Relaxed structures from a DFT study of these cases:
- tetrakis(dimethylamido)hafnium adsorbed on a full inhibitor layer of methanethiol (bound by MeSH → CH3S* + ½ H2; 6.1 per nm²) on bare Cu(111)
- the reaction Hf(NMe2)4 → C8H23HfN4* + H* (by C-H scission; Hf(NMe2)4 = tetrakis(dimethylamido)hafnium) at a full inhibitor layer of methanethiol (bound by MeSH → CH3S* + ½ H2; 6.1 per nm²) on bare Cu(111)
- the reaction [CH3S]* + Hf(NMe2)4 → NMe2* + [CH3S]Hf(NMe2)3 (Hf(NMe2)4 = tetrakis(dimethylamido)hafnium) at a full inhibitor layer of methanethiol (bound by MeSH → CH3S* + ½ H2; 6.1 per nm²) on bare Cu(111)
- the reaction Hf(NMe2)4 → Hf(NMe2)3* + NMe2* (Hf(NMe2)4 = tetrakis(dimethylamido)hafnium) at a full inhibitor layer of methanethiol (bound by MeSH → CH3S* + ½ H2; 6.1 per nm²) on bare Cu(111)
- tetrakis(dimethylamido)hafnium adsorbed on a full inhibitor layer of methanethiol (bound by MeSH → CH3S* + ½ H2; 6.1 per nm²), less one molecule per cell, on bare Cu(111)
- the reaction Hf(NMe2)4 → Hf(NMe2)3* + NMe2* (Hf(NMe2)4 = tetrakis(dimethylamido)hafnium) at a full inhibitor layer of methanethiol (bound by MeSH → CH3S* + ½ H2; 6.1 per nm²), less one molecule per cell, on bare Cu(111)
- the reaction [CH3S]* + Hf(NMe2)4 → NMe2* + [CH3S]Hf(NMe2)3 (Hf(NMe2)4 = tetrakis(dimethylamido)hafnium) at a full inhibitor layer of methanethiol (bound by MeSH → CH3S* + ½ H2; 6.1 per nm²), less one molecule per cell, on bare Cu(111)
- the reaction Hf(NMe2)4 → C8H23HfN4* + H* (by C-H scission; Hf(NMe2)4 = tetrakis(dimethylamido)hafnium) at a full inhibitor layer of methanethiol (bound by MeSH → CH3S* + ½ H2; 6.1 per nm²), less one molecule per cell, on bare Cu(111)

They can include metastable forms and reference structures, such as a clean host or a free molecule. Learned potentials proposed many of the starting structures, and made any amorphous part.

A slab (C17Cu108H51HfN4S9), relaxed in r2SCAN+rVV10 with the first 54 atoms held:
190
Lattice="13.0813 0 0 -6.5407 11.3288 0 0 0 30" pbc="T T F"
Cu 2.907 0 6
Cu 7.267 0 6
Cu 11.628 0 6
Cu 0.727 1.259 6
Cu 5.087 1.259 6
Cu 9.448 1.259 6
Cu -1.454 2.518 6
Cu 2.907 2.518 6
Cu 7.267 2.518 6
Cu 0.727 3.776 6
Cu 5.087 3.776 6
Cu 9.448 3.776 6
Cu -1.454 5.035 6
Cu 2.907 5.035 6
Cu 7.267 5.035 6
Cu -3.634 6.294 6
Cu 0.727 6.294 6
Cu 5.087 6.294 6
Cu -1.454 7.553 6
Cu 2.907 7.553 6
Cu 7.267 7.553 6
Cu -3.634 8.811 6
Cu 0.727 8.811 6
Cu 5.087 8.811 6
Cu -5.814 10.07 6
Cu -1.453 10.07 6
Cu 2.907 10.07 6
Cu 1.454 0 8.056
Cu 5.814 0 8.056
Cu 10.174 0 8.056
Cu -0.727 1.259 8.056
Cu 3.634 1.259 8.056
Cu 7.994 1.259 8.056
Cu 1.454 2.518 8.056
Cu 5.814 2.518 8.056
Cu 10.174 2.518 8.056
Cu -0.727 3.776 8.056
Cu 3.634 3.776 8.056
Cu 7.994 3.776 8.056
Cu -2.907 5.035 8.056
Cu 1.454 5.035 8.056
Cu 5.814 5.035 8.056
Cu -0.727 6.294 8.056
Cu 3.634 6.294 8.056
Cu 7.994 6.294 8.056
Cu -2.907 7.553 8.056
Cu 1.454 7.553 8.056
Cu 5.814 7.553 8.056
Cu -5.087 8.811 8.056
Cu -0.727 8.811 8.056
Cu 3.634 8.811 8.056
Cu -2.907 10.07 8.056
Cu 1.454 10.07 8.056
Cu 5.814 10.07 8.056
Cu 4.353 0.003 10.123
Cu 6.521 1.238 10.133
Cu 2.164 1.257 10.119
Cu 10.892 1.25 10.144
Cu -0.018 2.499 10.078
Cu 4.357 2.509 10.091
Cu 8.728 2.494 10.079
Cu 2.174 3.757 10.107
Cu 6.545 3.763 10.096
Cu 10.893 3.767 10.143
Cu -0.022 5.034 10.115
Cu 4.359 5.035 10.099
Cu 8.706 5.014 10.108
Cu -2.18 6.281 10.078
Cu 2.171 6.282 10.086
Cu 6.546 6.292 10.077
Cu -0.013 7.547 10.13
Cu 4.349 7.542 10.11
Cu 8.706 7.55 10.104
Cu -2.192 8.789 10.122
Cu 2.166 8.806 10.127
Cu 6.548 8.815 10.098
Cu -4.352 10.075 10.083
Cu 0.004 10.051 10.084
Cu 4.351 10.06 10.082
Cu 2.163 11.318 10.127
Cu 6.53 11.325 10.134
Cu 7.282 2.505 12.109
Cu 0.707 3.763 12.089
Cu 5.133 3.79 12.098
Cu 2.954 4.977 12.115
Cu 0.705 6.269 12.137
Cu 5.121 6.28 12.137
Cu 9.432 6.281 12.074
Cu -3.648 8.758 12.15
Cu 5.137 8.781 12.092
Cu -5.782 10.077 12.142
Cu -1.465 10.06 12.09
Cu 2.885 10.063 12.145
Cu 2.912 0.024 12.161
Cu 7.208 0.008 12.179
Cu 5.081 1.249 12.216
Cu 9.407 1.229 12.179
Cu 0.753 1.271 12.172
Cu -1.458 2.543 12.182
Cu 2.891 2.521 12.165
Cu 9.401 3.809 12.161
Cu -1.5 5.022 12.19
Cu 7.251 5.005 12.158
Cu -1.504 7.561 12.186
Cu 2.943 7.563 12.152
Cu 7.265 7.571 12.166
Cu 0.68 8.782 12.191
Cu 5.09 11.317 12.174
S 2.149 6.335 13.854
S 4.291 10.061 13.91
S -0.221 2.052 14.042
S 4.256 2.49 13.962
S 9.149 2.553 14.004
S 6.7 6.308 13.996
S -4.275 10.016 13.95
S -1.523 6.293 14.064
S 0.619 10.081 14.054
H 1.61 3.508 14.745
H -1.666 10.626 14.744
H 6.977 3.387 14.751
H -3.706 7.11 14.786
H 4.696 7.313 14.943
H 7.156 1.631 15.028
H 0.016 4.271 14.995
H 9.518 5.337 14.972
C 7.658 2.599 15.07
C 0.584 3.344 15.071
H 4.678 5.53 15.098
C -3.048 6.292 15.079
H -1.24 8.937 15.101
C -0.88 9.966 15.106
C 5.29 6.429 15.174
H 6.945 9.051 15.167
H -6.179 10.844 15.197
H 2.962 0.915 15.278
C -5.546 9.96 15.28
H 10.961 0.605 15.43
H 1.869 8.146 15.418
C 3.677 1.702 15.519
C 1.791 7.061 15.496
C 3.915 10.97 15.461
H 2.835 11.099 15.521
H 0.778 6.772 15.776
H 4.542 1.289 16.037
H 3.213 2.472 16.133
H 8.007 2.809 16.084
H 0.566 2.978 16.098
H -2.735 6.425 16.114
H -0.585 10.258 16.115
H 10.942 2.992 16.229
H 5.724 6.513 16.169
H 2.519 6.662 16.203
H -5.013 9.956 16.231
H 4.28 10.363 16.29
H 5.769 3.437 16.89
H -1.132 5.15 16.956
H 7.97 6.236 17.022
C 10.763 2.796 17.296
H 9.902 2.123 17.36
H -4.353 7.773 17.441
H 7.099 1.371 17.714
H 11.638 2.249 17.684
H 5.941 4.919 17.842
C 8.027 7.005 17.805
C 5.95 3.829 17.904
H 7.034 7.477 17.873
N 10.523 4.015 18.04
C -1.411 4.898 17.99
N 7.201 3.36 18.456
H 5.095 3.524 18.527
H -0.526 4.435 18.456
H -1.617 5.833 18.521
C 7.197 1.926 18.662
H 8.128 1.598 19.138
Hf 8.824 4.442 19.079
N 8.443 6.439 19.071
H 6.368 1.612 19.313
H -3.812 8.219 19.859
C 8.534 7.439 20.109
H 7.571 7.947 20.269
H -1.776 3.631 20.882
N 9.239 3.934 21
H 8.836 6.98 21.052
H 7.19 4.104 21.445
C 10.497 3.573 21.612
C 8.135 3.85 21.936
H 10.474 2.547 22.012
H 8.029 2.838 22.354
H -2.335 4.239 22.452
H 8.264 4.542 22.782

A slab (C17Cu108H51HfN4S9), relaxed in r2SCAN+rVV10 with the first 54 atoms held:
190
Lattice="13.0813 0 0 -6.5407 11.3288 0 0 0 30" pbc="T T F"
Cu 2.907 0 6
Cu 7.267 0 6
Cu 11.628 0 6
Cu 0.727 1.259 6
Cu 5.087 1.259 6
Cu 9.448 1.259 6
Cu -1.454 2.518 6
Cu 2.907 2.518 6
Cu 7.267 2.518 6
Cu 0.727 3.776 6
Cu 5.087 3.776 6
Cu 9.448 3.776 6
Cu -1.454 5.035 6
Cu 2.907 5.035 6
Cu 7.267 5.035 6
Cu -3.634 6.294 6
Cu 0.727 6.294 6
Cu 5.087 6.294 6
Cu -1.454 7.553 6
Cu 2.907 7.553 6
Cu 7.267 7.553 6
Cu -3.634 8.811 6
Cu 0.727 8.811 6
Cu 5.087 8.811 6
Cu -5.814 10.07 6
Cu -1.453 10.07 6
Cu 2.907 10.07 6
Cu 1.454 0 8.056
Cu 5.814 0 8.056
Cu 10.174 0 8.056
Cu -0.727 1.259 8.056
Cu 3.634 1.259 8.056
Cu 7.994 1.259 8.056
Cu 1.454 2.518 8.056
Cu 5.814 2.518 8.056
Cu 10.174 2.518 8.056
Cu -0.727 3.776 8.056
Cu 3.634 3.776 8.056
Cu 7.994 3.776 8.056
Cu -2.907 5.035 8.056
Cu 1.454 5.035 8.056
Cu 5.814 5.035 8.056
Cu -0.727 6.294 8.056
Cu 3.634 6.294 8.056
Cu 7.994 6.294 8.056
Cu -2.907 7.553 8.056
Cu 1.454 7.553 8.056
Cu 5.814 7.553 8.056
Cu -5.087 8.811 8.056
Cu -0.727 8.811 8.056
Cu 3.634 8.811 8.056
Cu -2.907 10.07 8.056
Cu 1.454 10.07 8.056
Cu 5.814 10.07 8.056
Cu 13.074 -0.001 10.134
Cu 10.893 1.247 10.136
Cu 2.18 1.259 10.128
Cu 6.54 1.253 10.079
Cu -0.014 2.498 10.075
Cu 4.346 2.518 10.078
Cu 8.732 2.499 10.071
Cu 2.165 3.758 10.105
Cu 6.525 3.764 10.118
Cu 10.889 3.771 10.129
Cu -0.018 5.025 10.123
Cu 4.37 5.023 10.115
Cu 8.704 5.019 10.099
Cu -2.179 6.286 10.079
Cu 2.169 6.28 10.077
Cu 6.544 6.292 10.077
Cu -0.019 7.535 10.119
Cu 4.349 7.537 10.109
Cu 8.708 7.556 10.106
Cu -2.185 8.8 10.149
Cu 2.166 8.798 10.123
Cu 6.548 8.813 10.096
Cu 0.003 10.047 10.09
Cu -4.354 10.07 10.075
Cu 4.351 10.056 10.082
Cu -2.189 11.304 10.117
Cu 2.17 11.316 10.116
Cu 7.231 0.05 12.117
Cu 5.092 1.266 12.069
Cu 7.293 2.502 12.108
Cu 0.706 3.741 12.116
Cu 9.394 3.812 12.147
Cu 2.934 4.994 12.083
Cu 7.25 5.005 12.14
Cu 0.702 6.253 12.142
Cu 5.116 6.262 12.145
Cu 9.427 6.287 12.072
Cu 2.947 7.548 12.146
Cu 5.135 8.782 12.088
Cu -5.769 10.076 12.129
Cu 2.854 10.059 12.14
Cu 2.925 0.028 12.163
Cu 9.422 1.222 12.173
Cu 0.767 1.258 12.165
Cu 2.917 2.509 12.186
Cu 11.607 2.542 12.152
Cu 5.141 3.726 12.21
Cu -1.501 5.014 12.181
Cu -1.512 7.546 12.196
Cu 7.266 7.579 12.167
Cu 0.702 8.745 12.167
Cu -3.655 8.771 12.16
Cu -1.436 10.074 12.186
Cu 5.098 11.309 12.175
S 2.12 6.391 13.881
S 4.23 10.083 13.906
S -0.205 2.137 13.993
S 9.157 2.547 13.993
S 6.616 6.358 13.972
S 0.129 10.035 13.95
S -4.101 10.062 13.976
S 3.962 3.177 14.075
S -1.59 6.253 14.069
H 5.035 1.03 14.594
H 9.327 5.342 14.721
H 6.941 3.241 14.781
H -3.702 7.117 14.919
H 4.709 7.522 14.936
H 7.215 1.479 14.962
H 1.589 3.478 14.951
H 0.008 4.313 15.04
C -3.146 6.187 15.041
H -6.133 10.973 14.958
C 4.375 1.723 15.116
C 7.661 2.468 15.054
H 6.998 9.185 15.066
C 0.525 3.36 15.152
C 5.307 6.66 15.231
C -5.507 10.105 15.164
H 4.684 5.768 15.301
H 2.059 8.37 15.273
H -1.299 8.608 15.267
H 10.802 0.654 15.409
H 3.444 1.211 15.362
C 1.796 7.323 15.425
C -0.891 9.607 15.418
C 3.81 10.991 15.448
H -1.703 10.325 15.524
H 2.725 11.068 15.513
H 0.737 7.222 15.66
H 4.862 2.086 16.022
H 8.002 2.629 16.077
H -2.864 6.052 16.087
H 0.369 2.962 16.154
H 10.891 3.551 16.241
H 2.407 6.877 16.209
H 5.814 6.853 16.176
H -5.072 10.178 16.161
H -0.237 9.63 16.289
H 4.207 10.414 16.283
H -3.439 8.609 16.824
H 7.32 5.258 17.082
H -0.721 5.527 17.086
C 10.726 3.347 17.309
H 9.752 2.866 17.414
H 6.463 3.748 17.407
H 11.492 2.621 17.626
H -2.13 7.837 17.719
H 7.299 8.341 17.664
C -3.104 8.321 17.833
C 6.765 4.707 17.853
N -2.306 4.547 18.114
C -1.001 5.177 18.092
H 5.842 5.269 18.067
H -0.214 4.486 18.433
H -2.95 9.25 18.405
N -4.047 7.442 18.486
C 7.738 8.07 18.637
H -0.976 6.045 18.765
N 7.571 4.516 19.042
H 7.034 7.399 19.139
Hf 9.332 5.528 19.151
H 7.799 8.994 19.234
H 6.64 2.731 19.678
C 6.88 3.74 20.046
H 5.929 4.209 20.342
H 7.499 3.637 20.938
H -1.876 3.917 21.008
N -3.191 5.548 21.107
H 8.704 7.227 21.545
C -2.251 4.643 21.733
C -3.68 6.543 22.038
H -1.386 5.181 22.153
H -2.862 7.15 22.456
H 10.366 4.086 22.561
H 8.873 6.08 22.886

A slab (C9Cu108H27S9), relaxed in r2SCAN+rVV10 with the first 54 atoms held:
153
Lattice="13.0813 0 0 -6.5407 11.3288 0 0 0 25" pbc="T T F"
Cu 2.907 0 6
Cu 7.267 0 6
Cu 11.628 0 6
Cu 0.727 1.259 6
Cu 5.087 1.259 6
Cu 9.448 1.259 6
Cu -1.454 2.518 6
Cu 2.907 2.518 6
Cu 7.267 2.518 6
Cu 0.727 3.776 6
Cu 5.087 3.776 6
Cu 9.448 3.776 6
Cu -1.454 5.035 6
Cu 2.907 5.035 6
Cu 7.267 5.035 6
Cu -3.634 6.294 6
Cu 0.727 6.294 6
Cu 5.087 6.294 6
Cu -1.454 7.553 6
Cu 2.907 7.553 6
Cu 7.267 7.553 6
Cu -3.634 8.811 6
Cu 0.727 8.811 6
Cu 5.087 8.811 6
Cu -5.814 10.07 6
Cu -1.453 10.07 6
Cu 2.907 10.07 6
Cu 1.454 0 8.056
Cu 5.814 0 8.056
Cu 10.174 0 8.056
Cu -0.727 1.259 8.056
Cu 3.634 1.259 8.056
Cu 7.994 1.259 8.056
Cu 1.454 2.518 8.056
Cu 5.814 2.518 8.056
Cu 10.174 2.518 8.056
Cu -0.727 3.776 8.056
Cu 3.634 3.776 8.056
Cu 7.994 3.776 8.056
Cu -2.907 5.035 8.056
Cu 1.454 5.035 8.056
Cu 5.814 5.035 8.056
Cu -0.727 6.294 8.056
Cu 3.634 6.294 8.056
Cu 7.994 6.294 8.056
Cu -2.907 7.553 8.056
Cu 1.454 7.553 8.056
Cu 5.814 7.553 8.056
Cu -5.087 8.811 8.056
Cu -0.727 8.811 8.056
Cu 3.634 8.811 8.056
Cu -2.907 10.07 8.056
Cu 1.454 10.07 8.056
Cu 5.814 10.07 8.056
Cu 13.067 0.016 10.127
Cu 2.162 1.227 10.102
Cu 6.532 1.238 10.091
Cu 10.883 1.251 10.104
Cu -0.016 2.51 10.11
Cu 4.344 2.504 10.072
Cu 8.698 2.504 10.099
Cu 2.162 3.785 10.103
Cu 6.523 3.751 10.111
Cu 10.886 3.77 10.074
Cu -0.012 5.001 10.12
Cu 4.346 5.03 10.132
Cu 8.718 5.027 10.134
Cu -2.185 6.293 10.093
Cu 2.174 6.29 10.078
Cu 6.541 6.28 10.088
Cu -0.022 7.548 10.109
Cu 4.349 7.527 10.12
Cu 8.716 7.552 10.141
Cu -2.197 8.809 10.131
Cu 2.175 8.784 10.133
Cu 6.527 8.798 10.102
Cu -4.359 10.055 10.083
Cu -0.009 10.054 10.085
Cu 4.365 10.053 10.079
Cu -2.186 11.321 10.15
Cu 2.178 11.306 10.12
Cu 11.62 0.04 12.149
Cu -1.464 2.539 12.116
Cu 2.886 2.508 12.059
Cu 4.991 3.78 12.139
Cu 9.449 3.757 12.149
Cu -1.45 4.998 12.117
Cu 7.277 4.951 12.117
Cu 0.709 6.267 12.072
Cu 5.076 8.754 12.139
Cu 2.938 10.034 12.145
Cu -5.822 10.093 12.073
Cu 0.737 11.325 12.106
Cu 2.876 0.037 12.179
Cu 9.387 1.199 12.154
Cu 0.713 1.26 12.207
Cu 5.069 1.276 12.159
Cu 7.289 2.467 12.159
Cu 0.721 3.779 12.211
Cu 2.859 5.01 12.172
Cu 5.119 6.259 12.166
Cu 9.442 6.277 12.17
Cu 2.886 7.517 12.194
Cu -1.465 7.573 12.181
Cu 7.279 7.616 12.152
Cu 0.746 8.743 12.157
Cu -3.66 8.832 12.208
Cu -1.446 10.081 12.168
S 10.047 2.406 13.925
S 5.866 2.596 13.926
S 6.648 6.365 13.885
S 0.023 9.935 13.906
S 4.542 10.046 13.931
S -2.206 6.341 13.962
S 0.637 2.523 14.101
S 2.871 6.224 14.074
S -3.661 10.162 14.082
H 0.6 6.908 14.653
H 2.846 3.347 14.757
H 7.251 9.334 14.825
H 2.725 1.57 14.889
H -5.743 11.108 14.93
H 8.278 3.732 14.968
H 0.874 5.187 15
C 1.313 6.184 15.044
H 4.786 0.764 15.127
C 2.207 2.515 15.051
C -5.197 10.179 15.091
H 2.599 10.933 15.079
H 2.686 9.149 15.192
C 3.254 10.078 15.24
C 9.199 3.263 15.311
H 5.287 7.741 15.328
H -3.547 7.867 15.272
H -1.032 8.293 15.323
C 5.555 1.497 15.365
H 8.915 6.194 15.379
C -3.275 6.818 15.383
C 5.909 6.86 15.487
C -0.555 9.254 15.507
H 6.49 0.989 15.6
H 9.895 4.008 15.693
H 5.303 6.033 15.85
H -1.271 9.949 15.941
H 8.986 2.52 16.079
H 1.937 2.612 16.103
H 1.569 6.438 16.074
H -4.893 10.1 16.136
H 5.242 2.131 16.194
H 6.725 7.079 16.175
H 0.314 9.137 16.155
H 3.773 10.165 16.195
H -2.696 6.663 16.294

A slab (C17Cu108H51HfN4S9), relaxed in r2SCAN+rVV10 with the first 54 atoms held:
190
Lattice="13.0813 0 0 -6.5407 11.3288 0 0 0 30" pbc="T T F"
Cu 2.907 0 6
Cu 7.267 0 6
Cu 11.628 0 6
Cu 0.727 1.259 6
Cu 5.087 1.259 6
Cu 9.448 1.259 6
Cu -1.454 2.518 6
Cu 2.907 2.518 6
Cu 7.267 2.518 6
Cu 0.727 3.776 6
Cu 5.087 3.776 6
Cu 9.448 3.776 6
Cu -1.454 5.035 6
Cu 2.907 5.035 6
Cu 7.267 5.035 6
Cu -3.634 6.294 6
Cu 0.727 6.294 6
Cu 5.087 6.294 6
Cu -1.454 7.553 6
Cu 2.907 7.553 6
Cu 7.267 7.553 6
Cu -3.634 8.811 6
Cu 0.727 8.811 6
Cu 5.087 8.811 6
Cu -5.814 10.07 6
Cu -1.453 10.07 6
Cu 2.907 10.07 6
Cu 1.454 0 8.056
Cu 5.814 0 8.056
Cu 10.174 0 8.056
Cu -0.727 1.259 8.056
Cu 3.634 1.259 8.056
Cu 7.994 1.259 8.056
Cu 1.454 2.518 8.056
Cu 5.814 2.518 8.056
Cu 10.174 2.518 8.056
Cu -0.727 3.776 8.056
Cu 3.634 3.776 8.056
Cu 7.994 3.776 8.056
Cu -2.907 5.035 8.056
Cu 1.454 5.035 8.056
Cu 5.814 5.035 8.056
Cu -0.727 6.294 8.056
Cu 3.634 6.294 8.056
Cu 7.994 6.294 8.056
Cu -2.907 7.553 8.056
Cu 1.454 7.553 8.056
Cu 5.814 7.553 8.056
Cu -5.087 8.811 8.056
Cu -0.727 8.811 8.056
Cu 3.634 8.811 8.056
Cu -2.907 10.07 8.056
Cu 1.454 10.07 8.056
Cu 5.814 10.07 8.056
Cu 2.164 1.242 10.122
Cu 10.864 1.241 10.09
Cu 6.52 1.26 10.106
Cu 0.011 2.521 10.077
Cu 4.342 2.523 10.08
Cu 8.707 2.495 10.086
Cu 6.545 3.754 10.108
Cu 10.902 3.765 10.082
Cu -0.002 5.005 10.137
Cu 4.345 5.028 10.138
Cu 8.722 5.047 10.093
Cu -2.172 6.299 10.09
Cu 2.181 6.286 10.082
Cu 6.535 6.282 10.086
Cu -0.012 7.549 10.118
Cu 4.348 7.532 10.112
Cu 8.72 7.547 10.139
Cu -2.19 8.812 10.128
Cu 2.173 8.797 10.129
Cu 6.53 8.789 10.111
Cu -4.353 10.06 10.078
Cu -0.001 10.065 10.087
Cu 4.371 10.063 10.099
Cu -2.188 11.322 10.128
Cu 2.182 11.317 10.124
Cu 6.523 11.316 10.08
Cu 2.165 3.769 10.16
Cu 7.273 0.035 12.093
Cu 0.684 1.245 12.132
Cu 5.066 1.287 12.139
Cu 11.614 2.523 12.084
Cu 5.144 3.797 12.13
Cu 9.469 3.763 12.06
Cu -1.453 4.979 12.146
Cu 7.33 4.985 12.102
Cu 0.716 6.267 12.09
Cu 5.091 8.769 12.145
Cu 2.92 10.078 12.144
Cu 7.258 10.07 12.068
Cu 2.852 0.018 12.172
Cu 11.621 0.037 12.179
Cu 9.461 1.294 12.22
Cu 2.846 2.48 12.157
Cu 7.281 2.522 12.202
Cu 2.87 5.007 12.19
Cu -3.606 6.264 12.166
Cu 5.102 6.271 12.155
Cu 2.889 7.544 12.167
Cu -1.455 7.573 12.183
Cu 7.285 7.58 12.168
Cu -3.665 8.812 12.18
Cu 0.737 8.769 12.158
Cu -1.46 10.096 12.156
Cu 0.707 3.764 12.292
H 12.312 1.312 13.046
S 4.332 2.623 13.895
S 6.571 6.332 13.893
S 4.345 9.945 13.947
S -0.002 9.997 13.891
S -2.202 6.41 14.016
S -3.698 10.116 14.049
S 8.316 1.87 14.122
S 2.818 6.304 14.056
H -1.626 2.989 14.532
H 9.374 4.058 14.509
S 0.739 2.875 14.598
H 0.737 7.392 14.676
H 7.059 9.647 14.699
H 0.604 5.633 14.831
H -4.126 7.601 14.911
C 1.254 6.49 14.995
C 8.732 3.382 15.078
C -5.207 10.26 15.085
H -5.512 11.306 15.099
H 5.929 1.35 15.193
H 2.651 8.762 15.196
H 4.262 0.688 15.31
C 4.871 1.594 15.31
H 7.8 3.896 15.314
C -3.419 6.882 15.316
H 5.352 7.858 15.308
C 3.157 9.717 15.328
H 2.441 10.539 15.311
C -0.942 3.232 15.358
H -1.1 8.447 15.373
H 2.589 4.091 15.523
H -0.968 4.311 15.521
C 5.921 6.947 15.491
C -0.609 9.409 15.518
H 9.139 5.982 15.639
H 10.551 1.057 15.734
H 12.245 0.559 15.793
H 5.274 6.179 15.91
H -1.317 10.137 15.907
H 9.245 3.082 15.993
C 1.796 3.479 15.95
H 1.515 6.563 16.053
H 6.77 7.143 16.147
H -2.871 7.322 16.149
H -4.944 9.931 16.093
H 4.708 2.175 16.218
H 0.251 9.312 16.181
C 11.474 1.128 16.324
H 3.729 9.719 16.256
N -1.214 2.513 16.539
H 2.229 2.625 16.469
H 1.189 4.063 16.645
H -0.747 6.449 17.166
H 11.305 0.628 17.288
H -2.162 5.49 17.617
H 1.01 1.036 17.786
H 9.172 1.695 17.997
C -1.244 5.949 18.011
H 1.42 6.009 18.435
H 8.08 2.979 18.526
Hf -1.163 3.075 18.496
N -0.396 4.944 18.627
H -1.554 6.725 18.728
C 1.029 0.921 18.874
C 8.905 2.325 18.85
H -5.737 11.197 19.101
H 2.057 1.114 19.215
C 0.807 5.5 19.195
N 10.045 3.085 19.316
N 0.079 1.818 19.5
H 8.507 1.666 19.637
H 1.413 4.71 19.642
H 0.584 6.243 19.976
H 8.889 4.624 20.203
C 9.702 3.923 20.446
H -2.518 4.517 20.764
C 0.028 1.636 20.935
H -0.253 0.608 21.209
H 9.369 3.327 21.31
H 1.001 1.846 21.404
H -0.708 2.309 21.386
